Relaxed crystal structures

Ba2LaBiO6 (C2/m), relaxed in HSE06:
{"group": "C2/m", "cell": {"a": 10.674, "b": 6.188, "c": 6.24, "beta": 125.05}, "sites": [["Ba", "4i", 0.2474, 0, 0.7381], ["La", "2a", 0, 0, 0], ["Bi", "2d", 0, 0.5, 0.5], ["O", "4i", 0.2669, 0, 0.1891], ["O", "8j", 0.0434, 0.2621, 0.311]]}

CsLaO2 (P63/mmc), relaxed in HSE06:
{"group": "P6_3/mmc", "cell": {"a": 3.76, "c": 13.765}, "sites": [["Cs", "2d", "1/3", "2/3", 0.75], ["La", "2a", 0, 0, 0], ["O", "4f", "1/3", "2/3", 0.0853]]}

Cs2LaAcO4 (P-3m1), relaxed in HSE06:
{"group": "P-3m1", "cell": {"a": 3.824, "c": 13.832}, "sites": [["Cs", "2d", "1/3", "2/3", 0.7534], ["La", "1a", 0, 0, 0], ["Ac", "1b", 0, 0, 0.5], ["O", "2d", "1/3", "2/3", 0.0831], ["O", "2d", "1/3", "2/3", 0.4102]]}

FrLaO2 (P63/mmc), relaxed in HSE06:
{"group": "P6_3/mmc", "cell": {"a": 3.786, "c": 14.013}, "sites": [["Fr", "2d", "1/3", "2/3", 0.75], ["La", "2a", 0, 0, 0], ["O", "4f", "1/3", "2/3", 0.083]]}

La4O5Te (P-3m1), relaxed in HSE06:
{"group": "P-3m1", "cell": {"a": 4.031, "c": 13.622}, "sites": [["La", "2d", "1/3", "2/3", 0.107], ["La", "2d", "1/3", "2/3", 0.6704], ["Te", "1b", 0, 0, 0.5], ["O", "1a", 0, 0, 0], ["O", "2d", "1/3", "2/3", 0.2834], ["O", "2d", "1/3", "2/3", 0.8477]]}

FrLaO2 (I-42d), relaxed in HSE06:
{"group": "I-42d", "cell": {"a": 6.622, "c": 10.014}, "sites": [["La", "4a", 0, 0, 0], ["Fr", "4b", 0, 0, 0.5], ["O", "8d", 0.142, 0.25, 0.125]]}

FrLaO2 (P3121), relaxed in HSE06:
{"group": "P3_121", "cell": {"a": 6.962, "c": 7.907}, "sites": [["La", "3a", 0.4357, 0, "1/3"], ["Fr", "3b", 0.3366, 0, "5/6"], ["O", "6c", 0.4351, 0.2915, 0.197]]}
